Relaxed point defects in MgZnO2 (P3m1)

Each is one defect in a periodic cell, named by the atoms that it adds and removes. Nearby atoms may have rearranged, and its site needn't be the most stable one. Unless it was free, the lattice is the bulk crystal's, which may come from another functional.

Y in place of one Mg atom (Mg17O36YZn18, charge +1), loosely relaxed in r2SCAN:
72
Lattice="9.7831 0 0 4.8916 8.4724 0 0 0 10.2554" pbc="T T T"
Mg 4.896 2.825 0.007
Mg 9.787 5.648 0.012
Y 9.782 0.001 0.08
O 3.254 1.873 0.537
O 6.539 1.874 0.537
O 4.897 4.724 0.537
O 9.79 2.064 0.613
O 8.172 4.712 0.575
O 11.404 4.714 0.576
O 6.683 7.441 0.611
O 12.893 7.437 0.612
O 9.79 7.516 0.576
Zn 3.268 1.882 2.527
Zn 6.52 1.881 2.527
Zn 4.894 4.699 2.526
Zn 9.787 1.959 2.626
Zn 8.16 4.705 2.553
Zn 11.409 4.706 2.554
Zn 6.597 7.485 2.625
Zn 9.786 7.522 2.554
Zn 12.976 7.485 2.625
O 4.896 8.468 3.003
O 4.895 2.822 3.128
O 3.284 0.015 3.163
O 6.506 0.015 3.163
O 1.659 2.829 3.163
O 8.131 2.828 3.162
O 3.269 5.618 3.162
O 6.52 5.619 3.162
O 9.785 5.646 3.164
Mg 4.895 8.47 5.043
Mg 3.282 0.009 5.134
Mg 6.509 0.01 5.134
Mg 1.653 2.832 5.134
Mg 4.895 2.822 5.113
Mg 8.139 2.831 5.133
Mg 3.266 5.627 5.134
Mg 6.525 5.627 5.133
Mg 9.787 5.646 5.14
O 9.788 1.877 5.614
O 6.523 7.533 5.613
O 13.053 7.533 5.614
O 3.273 1.886 5.686
O 6.52 1.886 5.685
O 4.896 4.698 5.685
O 8.159 4.707 5.694
O 11.416 4.707 5.695
O 9.788 7.528 5.694
Zn 9.783 1.923 7.578
Zn 6.557 7.509 7.577
Zn 13.009 7.508 7.577
Zn 3.27 1.883 7.658
Zn 6.516 1.884 7.659
Zn 4.894 4.697 7.657
Zn 8.16 4.707 7.665
Zn 11.408 4.707 7.666
Zn 9.784 7.522 7.665
O 0.001 -0.001 8.16
O 1.623 2.811 8.27
O 4.893 2.823 8.29
O 8.164 2.813 8.271
O 9.785 5.646 8.29
O 3.267 5.66 8.269
O 6.522 5.661 8.27
O 8.14 8.466 8.271
O 11.428 8.467 8.27
Mg 1.669 2.884 10.242
Mg 8.125 2.881 10.243
Mg 3.229 5.586 10.24
Mg 6.565 5.588 10.242
Mg 8.227 8.468 10.242
Mg 11.352 8.47 10.241

Y in place of one Mg atom (Mg17O36YZn18, charge +1), loosely relaxed in HSE06:
72
Lattice="9.7831 0 0 4.8916 8.4724 0 0 0 10.2554" pbc="T T T"
Mg 4.896 2.823 0.016
Mg 9.787 5.646 0.012
Y 0 0 0.084
O 3.252 1.874 0.541
O 6.542 1.874 0.54
O 4.897 4.724 0.54
O 9.789 2.047 0.595
O 8.168 4.711 0.565
O 11.408 4.712 0.564
O 6.674 7.446 0.596
O 12.905 7.447 0.595
O 9.789 7.517 0.564
Zn 3.267 1.882 2.534
Zn 6.52 1.881 2.533
Zn 4.893 4.699 2.533
Zn 8.161 4.707 2.546
Zn 11.409 4.707 2.545
Zn 9.785 7.52 2.546
Zn 9.786 1.963 2.614
Zn 6.598 7.486 2.615
Zn 12.973 7.486 2.614
O 4.894 8.47 2.996
O 4.895 2.822 3.139
O 3.283 0.012 3.167
O 6.505 0.012 3.166
O 1.655 2.83 3.167
O 8.133 2.83 3.165
O 3.266 5.622 3.166
O 6.522 5.622 3.165
O 9.786 5.645 3.163
Mg 4.895 8.471 5.04
Mg 3.28 0.009 5.137
Mg 6.511 0.01 5.136
Mg 1.651 2.83 5.137
Mg 4.895 2.823 5.12
Mg 8.139 2.83 5.136
Mg 3.266 5.628 5.136
Mg 6.524 5.628 5.136
Mg 9.787 5.647 5.138
O 9.787 1.874 5.617
O 6.52 7.534 5.616
O 13.056 7.535 5.617
O 3.272 1.886 5.685
O 6.521 1.886 5.685
O 4.896 4.7 5.685
O 8.159 4.707 5.686
O 11.416 4.707 5.686
O 9.788 7.528 5.686
Zn 9.784 1.916 7.586
Zn 6.555 7.509 7.585
Zn 13.014 7.51 7.586
Zn 3.271 1.885 7.661
Zn 6.515 1.885 7.661
Zn 4.893 4.694 7.661
Zn 8.161 4.708 7.659
Zn 11.408 4.707 7.66
Zn 9.785 7.519 7.659
O 4.894 8.469 8.194
O 1.623 2.813 8.273
O 4.894 2.822 8.302
O 8.164 2.814 8.273
O 9.785 5.646 8.293
O 3.266 5.658 8.273
O 6.522 5.657 8.273
O 8.144 8.467 8.273
O 11.427 8.467 8.273
Mg 1.668 2.88 10.239
Mg 8.125 2.879 10.24
Mg 3.232 5.589 10.239
Mg 6.561 5.589 10.24
Mg 8.225 8.471 10.24
Mg 11.352 8.471 10.239

Y in place of one Mg atom (Mg17O36YZn18, atomic moments summing to 0.4 μB), loosely relaxed in HSE06:
72
Lattice="9.7831 0 0 4.8916 8.4724 0 0 0 10.2554" pbc="T T T"
Mg 4.894 2.824 0.016
Mg 9.786 5.647 0.012
Y 9.78 0.009 0.098
O 3.251 1.872 0.538
O 6.539 1.874 0.538
O 4.897 4.725 0.538
O 9.788 2.043 0.591
O 8.168 4.71 0.564
O 11.406 4.711 0.564
O 12.913 7.449 0.59
O 6.662 7.45 0.589
O 9.789 7.518 0.563
Zn 3.266 1.882 2.534
Zn 6.522 1.881 2.534
Zn 4.893 4.701 2.534
Zn 8.161 4.707 2.547
Zn 11.411 4.707 2.547
Zn 9.786 7.521 2.547
Zn 9.786 1.963 2.612
Zn 6.597 7.487 2.613
Zn 12.975 7.487 2.612
O 4.895 8.47 3.001
O 4.895 2.822 3.138
O 3.284 0.012 3.169
O 6.506 0.012 3.169
O 1.656 2.831 3.17
O 8.134 2.831 3.168
O 3.267 5.622 3.169
O 6.523 5.622 3.167
O 9.786 5.646 3.163
Mg 4.895 8.471 5.041
Mg 3.28 0.009 5.137
Mg 6.509 0.009 5.137
Mg 1.65 2.831 5.137
Mg 4.894 2.823 5.116
Mg 8.139 2.831 5.136
Mg 3.265 5.628 5.137
Mg 6.524 5.628 5.136
Mg 9.786 5.647 5.135
O 9.786 1.874 5.615
O 6.52 7.533 5.614
O 13.054 7.534 5.615
O 3.272 1.886 5.681
O 6.519 1.886 5.681
O 4.895 4.698 5.681
O 8.159 4.707 5.684
O 11.414 4.708 5.684
O 9.787 7.526 5.684
Zn 9.786 1.913 7.589
Zn 6.554 7.511 7.587
Zn 13.017 7.511 7.588
Zn 3.273 1.884 7.661
Zn 6.516 1.884 7.661
Zn 4.894 4.693 7.661
Zn 8.162 4.707 7.661
Zn 11.409 4.707 7.661
Zn 9.786 7.52 7.661
O 4.895 8.469 8.206
O 1.626 2.813 8.273
O 4.895 2.822 8.303
O 8.165 2.814 8.274
O 9.786 5.646 8.295
O 3.267 5.657 8.274
O 6.523 5.657 8.274
O 8.145 8.466 8.274
O 11.428 8.466 8.273
Mg 1.667 2.88 10.238
Mg 8.125 2.878 10.239
Mg 3.23 5.589 10.238
Mg 6.562 5.589 10.239
Mg 8.223 8.47 10.239
Mg 11.354 8.471 10.238
